Relaxed structures: P63/mmc Co(0001) on P63/mmc Ti(0001)

4 cells of Co(0001) on 3 of Ti(0001), with [2-1-10] along [1-100]; the film is strained by +2.9% and +2.9% in the plane and −3.2% along its normal. The learned potential PET-MAD placed the film on the substrate, for up to three pairs of terminations. DFT then relaxed up to 6 Å on each side of the interface, with the rest of the substrate held and the rest of the film rigid, and the same atoms of each slab alone.

The interface (Co24Ti15), relaxed in r2SCAN+rVV10:
39
Lattice="0 5.0749 0 -4.395 -2.5375 0 0 0 34.56" pbc="T T F"
Ti -2.939 -1.69 6.848
Ti -1.474 0.847 6.848
Ti -0.009 3.385 6.848
Ti -2.93 1.691 9.019
Ti 0 1.691 9.019
Ti -1.465 4.228 9.019
Ti -2.93 -1.692 11.379
Ti -1.465 0.846 11.379
Ti 0 3.383 11.379
Ti -4.392 -0.846 13.663
Ti -2.924 1.687 13.665
Ti -1.455 4.23 13.664
Ti -2.911 -1.661 15.916
Ti -4.356 0.821 15.924
Ti -1.481 0.83 15.924
Co -2.909 0.005 18.035
Co -0.618 1.327 18.045
Co -2.908 2.436 18.043
Co -0.805 3.871 18.043
Co -3.599 -1.291 19.981
Co -1.438 0.057 19.981
Co -3.686 1.258 19.979
Co -1.443 2.547 19.975
Co -2.906 0.008 21.997
Co -0.702 1.282 21.995
Co -2.905 2.537 21.996
Co -0.716 3.816 21.996
Co -3.64 -1.263 23.937
Co -1.442 0.005 23.937
Co -3.64 1.274 23.937
Co -1.442 2.543 23.937
Co -2.907 0.005 25.875
Co -0.71 1.274 25.875
Co -2.907 2.543 25.875
Co -0.71 3.812 25.875
Co -3.64 -1.263 27.812
Co -1.442 0.005 27.812
Co -3.64 1.274 27.812
Co -1.442 2.543 27.812

The strained slab of P63/mmc Co(0001) alone (Co24), relaxed in r2SCAN+rVV10:
24
Lattice="0 5.0749 0 -4.395 -2.5375 0 0 0 23.04" pbc="T T F"
Co -2.908 0.003 6.649
Co -0.71 1.272 6.649
Co -2.908 2.54 6.649
Co -0.71 3.809 6.649
Co -3.644 -1.273 8.533
Co -1.447 -0.004 8.533
Co -3.644 1.265 8.533
Co -1.447 2.533 8.533
Co -2.903 0.011 10.555
Co -0.706 1.28 10.555
Co -2.903 2.549 10.555
Co -0.706 3.818 10.555
Co -3.638 -1.262 12.489
Co -1.44 0.007 12.489
Co -3.638 1.276 12.489
Co -1.44 2.544 12.489
Co -2.905 0.007 14.427
Co -0.708 1.276 14.427
Co -2.905 2.544 14.427
Co -0.708 3.813 14.427
Co -3.638 -1.262 16.364
Co -1.44 0.007 16.364
Co -3.638 1.276 16.364
Co -1.44 2.544 16.364
